Relaxed structures from a DFT study of Mg on Si's site in SiC (P63mc)

They can include metastable forms and reference structures, such as a clean host or a free molecule. Learned potentials proposed many of the starting structures, and made any amorphous part.

A periodic cell (C200MgSi199, charge -1, net moment 1 μB), relaxed in DD-r2SCAN (15.1% exact exchange):
400
Lattice="15.3472 0 0 -7.6736 13.291 0 0 0 20.0951" pbc="T T T"
Si -0.001 0.001 0
Si 3.069 0.001 -0.001
Si 6.138 0.001 0
Si 9.208 0.001 -0.001
Si 12.276 0.001 -0.001
Si -1.536 2.659 0.001
Si 1.534 2.658 0
Si 4.604 2.658 0
Si 7.674 2.659 0.001
Si 10.742 2.659 0
Si -3.07 5.317 0
Si -0.001 5.317 -0.001
Si 3.069 5.317 -0.002
Si 6.139 5.317 -0.001
Si 9.208 5.317 0
Si -4.605 7.974 0
Si -1.535 7.974 -0.001
Si 1.534 7.974 -0.002
Si 4.604 7.974 -0.002
Si 7.673 7.974 -0.001
Si -6.139 10.633 -0.001
Si -3.07 10.633 -0.001
Si 0 10.633 -0.002
Si 3.069 10.633 -0.002
Si 6.138 10.633 -0.002
C -0.001 0 1.882
C 3.069 0.001 1.882
C 6.139 0 1.882
C 9.209 0.001 1.882
C 12.276 0.001 1.882
C -1.536 2.659 1.883
C 1.534 2.659 1.883
C 4.604 2.659 1.883
C 7.674 2.659 1.883
C 10.742 2.659 1.884
C -3.07 5.317 1.884
C -0.001 5.317 1.882
C 3.069 5.318 1.88
C 6.139 5.317 1.882
C 9.208 5.317 1.884
C -4.605 7.974 1.884
C -1.535 7.974 1.882
C 1.534 7.975 1.882
C 4.603 7.975 1.882
C 7.673 7.974 1.882
C -6.14 10.633 1.883
C -3.069 10.633 1.883
C 0.001 10.633 1.88
C 3.069 10.633 1.882
C 6.137 10.633 1.88
Si -0.001 1.773 2.512
Si 3.069 1.772 2.513
Si 6.139 1.773 2.512
Si 9.208 1.773 2.513
Si 12.277 1.773 2.513
Si -1.535 4.431 2.513
Si 1.534 4.432 2.51
Si 4.603 4.432 2.51
Si 7.673 4.431 2.513
Si 10.742 4.431 2.513
Si -3.07 7.089 2.513
Si 0 7.089 2.512
Si 3.069 7.089 2.511
Si 6.138 7.089 2.512
Si 9.207 7.089 2.513
Si -4.605 9.747 2.51
Si -1.533 9.747 2.509
Si 1.535 9.747 2.511
Si 4.603 9.747 2.511
Si 7.671 9.747 2.509
Si -6.139 12.407 2.512
Si -3.071 12.407 2.512
Si 0.001 12.405 2.509
Si 3.069 12.405 2.512
Si 6.137 12.405 2.509
C -0.002 1.773 4.398
C 3.069 1.773 4.4
C 6.139 1.773 4.398
C 9.208 1.773 4.402
C 12.277 1.773 4.402
C -1.535 4.431 4.402
C 1.534 4.435 4.395
C 4.604 4.435 4.395
C 7.673 4.431 4.402
C 10.742 4.431 4.403
C -3.07 7.09 4.402
C 0 7.09 4.4
C 3.069 7.09 4.4
C 6.138 7.09 4.4
C 9.207 7.09 4.402
C -4.605 9.747 4.398
C -1.531 9.746 4.395
C 1.535 9.746 4.4
C 4.602 9.746 4.4
C 7.669 9.746 4.395
C -6.139 12.407 4.399
C -3.07 12.407 4.399
C 0.004 12.403 4.394
C 3.069 12.405 4.399
C 6.134 12.403 4.394
Si 3.069 0.003 5.034
Si 9.208 -0.001 5.023
Si 12.277 -0.001 5.023
Si -1.534 2.658 5.026
Si 1.534 2.663 5.02
Si 4.604 2.663 5.02
Si 7.672 2.658 5.026
Si 10.742 2.658 5.026
Si -3.069 5.317 5.025
Si 0.001 5.317 5.023
Si 3.069 5.317 5.023
Si 6.137 5.317 5.023
Si 9.207 5.317 5.025
Si -4.605 7.977 5.023
Si -1.533 7.976 5.022
Si 1.535 7.975 5.023
Si 4.603 7.975 5.023
Si 7.671 7.976 5.022
Si -3.065 10.634 5.012
Si 0.002 10.634 5.021
Si 3.069 10.633 5.023
Si 6.136 10.634 5.021
Si 9.202 10.634 5.012
Si -1.53 13.289 5.019
Si 7.668 13.289 5.019
C 3.069 0.008 6.925
C 9.211 -0.001 6.904
C 12.274 -0.001 6.904
C -1.535 2.659 6.909
C 1.533 2.669 6.889
C 4.605 2.669 6.889
C 7.673 2.659 6.909
C 10.742 2.659 6.908
C -3.07 5.319 6.908
C -0.001 5.32 6.905
C 3.069 5.318 6.905
C 6.139 5.32 6.905
C 9.208 5.319 6.908
C -4.605 7.978 6.907
C -1.533 7.976 6.904
C 1.535 7.975 6.906
C 4.603 7.975 6.906
C 7.671 7.976 6.904
C -3.059 10.629 6.888
C 0.003 10.632 6.904
C 3.069 10.632 6.906
C 6.135 10.632 6.904
C 9.196 10.629 6.888
C -1.522 13.285 6.887
C 7.66 13.285 6.887
Si 1.503 0.901 7.546
Si 4.635 0.901 7.546
Si 7.676 0.884 7.541
Si 10.742 0.885 7.537
Si 13.809 0.884 7.541
Si 0.002 3.546 7.54
Si 3.069 3.539 7.533
Si 6.136 3.546 7.54
Si 9.207 3.545 7.538
Si 12.278 3.545 7.538
Si -1.534 6.205 7.536
Si 1.535 6.202 7.536
Si 4.603 6.202 7.536
Si 7.671 6.205 7.536
Si 10.742 6.205 7.537
Si -3.066 8.863 7.532
Si 0.002 8.862 7.536
Si 3.069 8.861 7.536
Si 6.136 8.862 7.536
Si 9.204 8.863 7.532
Si -4.605 11.505 7.494
Si -1.532 11.524 7.53
Si 1.536 11.52 7.536
Si 4.602 11.52 7.536
Si 7.67 11.524 7.53
C -4.605 11.268 9.338
C 7.713 0.885 9.429
C 10.742 0.888 9.426
C 13.772 0.885 9.429
C 1.361 0.972 9.352
C 4.776 0.972 9.352
C 3.069 3.541 9.421
C 9.211 3.55 9.427
C 12.274 3.55 9.427
C -0.016 3.575 9.427
C 6.154 3.575 9.427
C -1.538 6.21 9.425
C 1.535 6.205 9.426
C 4.603 6.205 9.426
C 7.676 6.21 9.425
C 10.742 6.207 9.427
C -3.06 8.848 9.424
C 9.197 8.848 9.424
C 0.004 8.862 9.426
C 3.069 8.861 9.426
C 6.134 8.862 9.426
C -1.525 11.524 9.422
C 1.539 11.519 9.426
C 4.598 11.519 9.426
C 7.662 11.524 9.422
Si -0.016 0.026 10.036
Mg 3.069 0.046 10.037
Si 6.154 0.026 10.036
Si 9.22 0.003 10.049
Si 12.265 0.003 10.049
Si 1.516 2.65 10.033
Si 4.622 2.65 10.033
Si 7.675 2.659 10.043
Si 10.742 2.66 10.046
Si 13.81 2.659 10.043
Si -3.07 5.319 10.047
Si -0.004 5.325 10.048
Si 3.069 5.307 10.044
Si 6.142 5.325 10.048
Si 9.208 5.319 10.047
Si -4.605 7.977 10.049
Si 1.537 7.974 10.047
Si 4.601 7.974 10.047
Si 0.005 10.637 10.047
Si 3.069 10.632 10.047
Si 6.133 10.637 10.047
Si -1.525 7.973 10.051
Si 7.663 7.973 10.051
Si -3.032 10.621 10.065
Si 9.17 10.621 10.065
C 6.141 0 11.933
C 9.211 -0.001 11.935
C 12.274 -0.001 11.935
C 15.344 0 11.933
C -1.536 2.659 11.931
C 1.535 2.655 11.93
C 4.603 2.655 11.93
C 7.674 2.659 11.931
C 10.742 2.659 11.932
C -3.07 5.319 11.932
C 0 5.319 11.934
C 3.069 5.315 11.931
C 6.138 5.319 11.934
C 9.208 5.319 11.932
C -4.605 7.978 11.932
C -1.532 7.976 11.934
C 1.535 7.975 11.932
C 4.603 7.975 11.932
C 7.67 7.976 11.934
C -3.065 10.635 11.941
C 0.001 10.634 11.933
C 3.069 10.632 11.933
C 6.136 10.634 11.933
C 9.203 10.635 11.941
C -4.605 13.277 12.108
Si 3.069 1.75 12.573
Si 0.004 1.769 12.557
Si 6.133 1.769 12.557
Si 9.206 1.772 12.558
Si 12.278 1.772 12.558
Si -1.534 4.429 12.558
Si 1.535 4.421 12.556
Si 4.603 4.421 12.556
Si 7.671 4.429 12.558
Si 10.742 4.431 12.558
Si -3.069 7.091 12.559
Si 0.001 7.087 12.562
Si 3.069 7.084 12.558
Si 6.136 7.087 12.562
Si 9.207 7.091 12.559
Si -1.533 9.749 12.565
Si 1.534 9.747 12.56
Si 4.603 9.747 12.56
Si 7.671 9.749 12.565
Si -4.605 9.753 12.561
Si -6.128 12.418 12.583
Si -3.081 12.418 12.583
Si -0.004 12.41 12.559
Si 3.069 12.405 12.563
Si 6.142 12.41 12.559
C 10.742 4.431 14.45
C 0 1.771 14.454
C 3.069 1.79 14.474
C 6.138 1.771 14.454
C 9.208 1.773 14.451
C 12.277 1.773 14.451
C -1.536 4.431 14.45
C 1.533 4.432 14.451
C 4.605 4.432 14.451
C 7.673 4.431 14.45
C -3.07 7.09 14.451
C 0 7.089 14.452
C 3.069 7.088 14.45
C 6.138 7.089 14.452
C 9.208 7.09 14.451
C -1.532 9.744 14.455
C 1.535 9.746 14.451
C 4.603 9.746 14.451
C 7.67 9.744 14.455
C -4.605 9.75 14.455
C -6.159 12.395 14.48
C -3.05 12.395 14.48
C 0.003 12.405 14.453
C 3.069 12.404 14.454
C 6.134 12.405 14.453
Si 3.069 -0.001 15.058
Si 9.208 0 15.07
Si 12.277 0 15.07
Si -1.533 2.657 15.069
Si 1.536 2.66 15.076
Si 4.602 2.66 15.076
Si 7.671 2.657 15.069
Si 10.742 2.658 15.069
Si -3.07 5.317 15.069
Si 0.001 5.315 15.069
Si 3.069 5.314 15.068
Si 6.137 5.315 15.069
Si 9.207 5.317 15.069
Si -4.605 7.978 15.071
Si -1.534 7.975 15.071
Si 1.535 7.974 15.07
Si 4.603 7.974 15.07
Si 7.672 7.975 15.071
Si -3.065 10.634 15.08
Si 0.001 10.634 15.071
Si 3.069 10.633 15.071
Si 6.137 10.634 15.071
Si 9.203 10.634 15.08
Si -1.532 13.289 15.079
Si 7.67 13.289 15.079
C 3.069 0 16.956
C 6.143 0.002 16.964
C 9.208 0.001 16.957
C 12.277 0.001 16.957
C 15.342 0.002 16.964
C -1.536 2.659 16.957
C 1.531 2.66 16.962
C 4.607 2.66 16.962
C 7.674 2.659 16.956
C 10.742 2.659 16.955
C -3.07 5.317 16.955
C -0.001 5.316 16.956
C 3.069 5.316 16.955
C 6.139 5.316 16.956
C 9.208 5.317 16.955
C -4.605 7.974 16.957
C -1.535 7.974 16.957
C 1.534 7.975 16.955
C 4.603 7.975 16.955
C 7.673 7.974 16.957
C -3.07 10.629 16.964
C 0 10.633 16.957
C 3.069 10.633 16.956
C 6.138 10.633 16.957
C 9.207 10.629 16.964
Si 1.535 0.886 17.584
Si 4.603 0.886 17.584
Si 7.674 0.888 17.586
Si 10.742 0.887 17.583
Si 13.811 0.888 17.586
Si -0.001 3.544 17.585
Si 3.069 3.543 17.584
Si 6.139 3.544 17.585
Si 9.208 3.545 17.583
Si 12.277 3.545 17.583
Si -1.535 6.202 17.583
Si 1.534 6.202 17.582
Si 4.604 6.202 17.582
Si 7.673 6.202 17.583
Si 10.742 6.203 17.583
Si -3.07 8.86 17.587
Si -0.001 8.861 17.583
Si 3.069 8.861 17.583
Si 6.138 8.861 17.583
Si 9.208 8.86 17.587
Si -4.605 11.521 17.584
Si -1.535 11.52 17.585
Si 1.534 11.52 17.583
Si 4.604 11.52 17.583
Si 7.673 11.52 17.585
C 1.534 0.887 19.475
C 4.604 0.887 19.475
C 7.675 0.888 19.476
C 10.742 0.888 19.473
C 13.81 0.888 19.476
C -0.002 3.545 19.476
C 3.069 3.545 19.475
C 6.14 3.545 19.476
C 9.208 3.545 19.474
C 12.277 3.545 19.474
C -1.536 6.202 19.473
C 1.534 6.203 19.473
C 4.604 6.203 19.473
C 7.674 6.202 19.473
C 10.742 6.202 19.474
C -3.07 8.859 19.476
C -0.001 8.86 19.473
C 3.069 8.861 19.473
C 6.138 8.86 19.473
C 9.208 8.859 19.476
C -4.605 11.519 19.476
C -1.535 11.519 19.475
C 1.535 11.52 19.473
C 4.603 11.52 19.473
C 7.672 11.519 19.475

A periodic cell (C200MgSi199, charge -2), relaxed in DD-r2SCAN (15.1% exact exchange):
400
Lattice="15.3472 0 0 -7.6736 13.291 0 0 0 20.0951" pbc="T T T"
Si 0 0.001 -0.002
Si 3.069 0 -0.002
Si 6.139 0 0
Si 9.207 0 0
Si 12.277 0 -0.002
Si -1.535 2.659 0
Si 1.534 2.659 0
Si 4.604 2.659 0
Si 7.673 2.658 0
Si 10.742 2.659 0
Si -3.069 5.317 0.001
Si 0 5.317 0
Si 3.068 5.317 0.001
Si 6.139 5.316 0
Si 9.208 5.316 0
Si -4.604 7.975 0
Si -1.535 7.975 0
Si 1.534 7.975 0
Si 4.603 7.975 0
Si 7.673 7.975 -0.002
Si -6.139 10.633 -0.002
Si -3.069 10.632 0
Si 0 10.632 0.001
Si 3.069 10.632 0
Si 6.138 10.633 -0.002
C 0 0 1.881
C 3.068 0 1.88
C 6.138 0 1.882
C 9.208 0 1.882
C 12.279 0 1.88
C -1.534 2.659 1.882
C 1.534 2.659 1.882
C 4.604 2.658 1.882
C 7.673 2.658 1.881
C 10.743 2.658 1.882
C -3.069 5.317 1.884
C 0 5.317 1.884
C 3.068 5.317 1.884
C 6.139 5.317 1.882
C 9.208 5.317 1.882
C -4.604 7.976 1.882
C -1.535 7.975 1.884
C 1.534 7.975 1.884
C 4.603 7.975 1.882
C 7.673 7.976 1.88
C -6.139 10.633 1.881
C -3.07 10.632 1.882
C 0 10.632 1.884
C 3.069 10.632 1.882
C 6.139 10.633 1.881
Si 0 1.772 2.513
Si 3.069 1.772 2.512
Si 6.14 1.773 2.516
Si 9.206 1.773 2.516
Si 12.278 1.772 2.512
Si -1.535 4.43 2.515
Si 1.535 4.43 2.515
Si 4.604 4.431 2.514
Si 7.673 4.429 2.516
Si 10.743 4.431 2.514
Si -3.07 7.089 2.515
Si 0 7.089 2.515
Si 3.069 7.089 2.515
Si 6.139 7.09 2.511
Si 9.208 7.09 2.511
Si -4.604 9.747 2.513
Si -1.535 9.747 2.515
Si 1.534 9.747 2.515
Si 4.604 9.747 2.513
Si 7.673 9.747 2.512
Si -6.139 12.405 2.512
Si -3.071 12.405 2.512
Si 0 12.405 2.514
Si 3.07 12.405 2.512
Si 6.139 12.405 2.512
C 0 1.772 4.4
C 3.066 1.77 4.395
C 6.139 1.773 4.4
C 9.207 1.773 4.4
C 12.281 1.77 4.395
C -1.535 4.43 4.403
C 1.535 4.43 4.403
C 4.603 4.431 4.398
C 7.673 4.43 4.4
C 10.743 4.431 4.398
C -3.07 7.089 4.403
C 0 7.089 4.403
C 3.069 7.089 4.403
C 6.139 7.093 4.395
C 9.208 7.093 4.395
C -4.605 9.747 4.4
C -1.535 9.747 4.403
C 1.535 9.747 4.403
C 4.604 9.747 4.4
C 7.673 9.748 4.4
C -6.14 12.405 4.4
C -3.073 12.403 4.395
C 0 12.405 4.399
C 3.073 12.403 4.395
C 6.14 12.405 4.4
Si 0 0 5.025
Si 3.069 0 5.025
Si 6.135 0.001 5.024
Si 9.211 0.001 5.024
Si 12.278 0 5.025
Si 1.535 2.657 5.026
Si 4.602 2.655 5.024
Si 7.673 2.658 5.049
Si 10.744 2.655 5.024
Si 13.812 2.657 5.026
Si 0 5.316 5.028
Si 3.072 5.315 5.029
Si 6.141 5.32 5.024
Si 9.206 5.32 5.024
Si 12.274 5.315 5.029
Si -1.536 7.975 5.028
Si 1.535 7.975 5.028
Si 4.606 7.975 5.026
Si 7.673 7.975 5.025
Si 10.741 7.975 5.026
Si -6.139 10.633 5.025
Si -3.071 10.635 5.026
Si 0 10.637 5.029
Si 3.07 10.635 5.026
Si 6.139 10.633 5.025
C 0 0 6.906
C 3.066 -0.001 6.905
C -1.533 2.657 6.905
C 1.532 2.657 6.905
C 4.594 2.653 6.889
C 7.673 2.658 6.924
C 10.753 2.653 6.889
C 0 5.316 6.908
C 3.07 5.316 6.91
C 6.139 5.328 6.889
C 9.208 5.328 6.889
C 12.276 5.316 6.91
C -4.604 7.977 6.905
C -1.535 7.975 6.909
C 1.535 7.975 6.909
C 4.604 7.977 6.905
C 7.673 7.978 6.905
C -6.14 10.633 6.906
C -3.072 10.632 6.905
C 0 10.634 6.91
C 3.071 10.632 6.905
C 6.139 10.633 6.906
C -1.545 13.286 6.889
C 1.545 13.286 6.889
C 4.607 13.29 6.905
Si 1.535 0.886 7.537
Si 4.609 0.889 7.535
Si 10.738 0.889 7.535
Si 13.811 0.886 7.537
Si 0 3.542 7.538
Si 3.072 3.539 7.544
Si 12.275 3.539 7.544
Si -1.537 6.201 7.54
Si 1.537 6.201 7.54
Si 4.61 6.203 7.544
Si 7.673 6.197 7.535
Si 10.737 6.203 7.544
Si -3.072 8.862 7.538
Si 0 8.864 7.54
Si 3.072 8.862 7.538
Si 6.139 8.86 7.537
Si 9.207 8.86 7.537
Si -4.604 11.52 7.537
Si -1.538 11.524 7.544
Si 1.538 11.524 7.544
Si 4.604 11.52 7.537
Si 7.673 11.519 7.536
Si 7.673 0.862 7.554
Si 6.118 3.556 7.554
Si 9.229 3.556 7.554
C 7.673 0.69 9.355
C 1.532 0.884 9.426
C 4.603 0.886 9.422
C 10.743 0.886 9.422
C 13.815 0.884 9.426
C 0 3.543 9.427
C 3.032 3.54 9.43
C 12.314 3.54 9.43
C 5.968 3.643 9.355
C 9.378 3.643 9.355
C -1.532 6.204 9.427
C 1.532 6.204 9.427
C 4.589 6.237 9.43
C 7.673 6.203 9.422
C 10.757 6.237 9.43
C -3.071 8.862 9.427
C 0 8.858 9.427
C 3.07 8.862 9.427
C 6.139 8.864 9.426
C 9.207 8.864 9.426
C -4.608 11.518 9.426
C -1.557 11.489 9.43
C 1.557 11.489 9.43
C 4.607 11.518 9.426
C 7.673 11.519 9.426
Si 0 0 10.046
Si 3.078 0.005 10.043
Si 12.269 0.005 10.043
Si -1.526 2.659 10.047
Si 1.526 2.659 10.047
Si 4.603 2.68 10.029
Mg 7.673 2.658 10.02
Si 10.743 2.68 10.029
Si 0 5.316 10.045
Si 3.072 5.315 10.041
Si 6.119 5.306 10.029
Si 9.227 5.306 10.029
Si 12.275 5.315 10.041
Si -4.6 7.982 10.047
Si -1.536 7.975 10.045
Si 1.535 7.975 10.045
Si 4.599 7.982 10.047
Si 7.673 7.965 10.043
Si -6.14 10.633 10.046
Si -3.074 10.626 10.047
Si 0 10.636 10.041
Si 3.073 10.626 10.047
Si 6.139 10.633 10.046
Si -1.516 13.28 10.029
Si 1.516 13.28 10.029
C 0 -0.001 11.932
C 3.069 0 11.931
C 6.138 0 11.931
C 9.209 0 11.931
C 12.277 0 11.931
C -1.532 2.656 11.934
C 1.532 2.656 11.934
C 4.603 2.658 11.931
C 10.743 2.658 11.931
C -3.07 5.316 11.932
C 0 5.316 11.932
C 3.07 5.316 11.932
C 6.139 5.317 11.931
C 9.208 5.317 11.931
C -4.605 7.978 11.934
C -1.536 7.975 11.932
C 1.535 7.975 11.932
C 4.605 7.978 11.934
C 7.673 7.975 11.931
C -6.14 10.633 11.932
C -3.073 10.632 11.934
C 0 10.634 11.932
C 3.073 10.632 11.934
C 6.139 10.633 11.932
C 7.673 2.658 12.115
Si 0 1.772 12.56
Si 3.078 1.777 12.554
Si 6.157 1.783 12.57
Si 9.189 1.783 12.57
Si 12.269 1.776 12.554
Si -1.538 4.429 12.555
Si 1.537 4.429 12.555
Si 4.613 4.426 12.553
Si 7.673 4.409 12.57
Si 10.734 4.426 12.553
Si -3.072 7.087 12.555
Si 0 7.089 12.555
Si 3.072 7.087 12.555
Si 6.139 7.079 12.554
Si 9.207 7.079 12.554
Si -4.604 9.747 12.56
Si -1.535 9.75 12.555
Si 1.534 9.75 12.555
Si 4.604 9.747 12.56
Si 7.673 9.744 12.556
Si -6.137 12.407 12.556
Si -3.062 12.411 12.554
Si 0 12.415 12.553
Si 3.061 12.411 12.554
Si 6.136 12.407 12.556
C 0 7.089 14.449
C 0 1.772 14.453
C 3.066 1.772 14.451
C 6.119 1.761 14.477
C 9.228 1.761 14.477
C 12.281 1.772 14.451
C -1.535 4.431 14.45
C 1.535 4.431 14.45
C 4.605 4.43 14.454
C 10.741 4.43 14.454
C 7.673 4.454 14.477
C -3.07 7.089 14.45
C 3.069 7.089 14.45
C 6.137 7.092 14.451
C 9.209 7.092 14.451
C -4.605 9.747 14.453
C -1.535 9.747 14.45
C 1.534 9.747 14.45
C 4.605 9.747 14.453
C 7.673 9.747 14.45
C -6.14 12.405 14.45
C -3.072 12.402 14.451
C 0 12.407 14.454
C 3.071 12.402 14.451
C 6.139 12.405 14.45
Si 7.673 2.658 15.049
Si 0 0 15.068
Si 3.07 0.001 15.067
Si 6.135 0.001 15.075
Si 9.212 0.001 15.075
Si 12.276 0.001 15.067
Si 1.535 2.658 15.068
Si 4.603 2.655 15.075
Si 10.744 2.655 15.075
Si 13.811 2.658 15.068
Si 0 5.316 15.067
Si 3.073 5.314 15.067
Si 6.141 5.319 15.075
Si 9.205 5.319 15.075
Si 12.274 5.314 15.067
Si -1.536 7.975 15.067
Si 1.535 7.975 15.067
Si 4.605 7.974 15.068
Si 7.673 7.973 15.067
Si 10.742 7.975 15.068
Si -6.139 10.633 15.068
Si -3.07 10.634 15.068
Si 0 10.637 15.067
Si 3.07 10.634 15.068
Si 6.139 10.633 15.068
C 0 0 16.955
C 3.069 0 16.955
C 12.278 0 16.955
C -1.535 2.659 16.956
C 1.534 2.659 16.956
C 4.6 2.66 16.963
C 7.673 2.658 16.953
C 10.747 2.66 16.963
C -3.068 5.317 16.956
C 0 5.317 16.955
C 3.068 5.317 16.956
C 6.135 5.319 16.963
C 9.212 5.319 16.963
C -4.603 7.975 16.956
C -1.535 7.975 16.955
C 1.534 7.975 16.955
C 4.603 7.975 16.956
C 7.673 7.975 16.955
C -6.139 10.633 16.955
C -3.069 10.632 16.956
C 0 10.632 16.956
C 3.069 10.632 16.956
C 6.139 10.633 16.955
C -1.535 13.287 16.963
C 1.535 13.287 16.963
Si 1.535 0.887 17.581
Si 4.605 0.887 17.584
Si 7.673 0.888 17.582
Si 10.742 0.887 17.584
Si 13.812 0.887 17.581
Si 0 3.545 17.582
Si 3.069 3.545 17.585
Si 6.14 3.543 17.581
Si 9.206 3.543 17.581
Si 12.278 3.545 17.585
Si -1.535 6.203 17.582
Si 1.535 6.203 17.582
Si 4.603 6.202 17.585
Si 7.673 6.201 17.584
Si 10.744 6.202 17.585
Si -3.07 8.861 17.582
Si 0 8.861 17.582
Si 3.069 8.861 17.582
Si 6.138 8.86 17.581
Si 9.208 8.86 17.581
Si -4.604 11.519 17.581
Si -1.534 11.519 17.585
Si 1.534 11.519 17.585
Si 4.603 11.519 17.581
Si 7.673 11.519 17.582
C 1.534 0.887 19.473
C 4.603 0.886 19.475
C 7.673 0.886 19.474
C 10.743 0.886 19.475
C 13.812 0.887 19.473
C 0 3.545 19.473
C 3.068 3.546 19.476
C 6.139 3.545 19.474
C 9.208 3.545 19.474
C 12.279 3.546 19.476
C -1.534 6.203 19.474
C 1.534 6.203 19.474
C 4.602 6.203 19.476
C 7.673 6.203 19.475
C 10.744 6.203 19.476
C -3.069 8.86 19.473
C 0 8.86 19.474
C 3.068 8.86 19.473
C 6.138 8.861 19.473
C 9.209 8.861 19.473
C -4.604 11.519 19.473
C -1.535 11.517 19.476
C 1.534 11.517 19.476
C 4.604 11.519 19.473
C 7.673 11.519 19.473
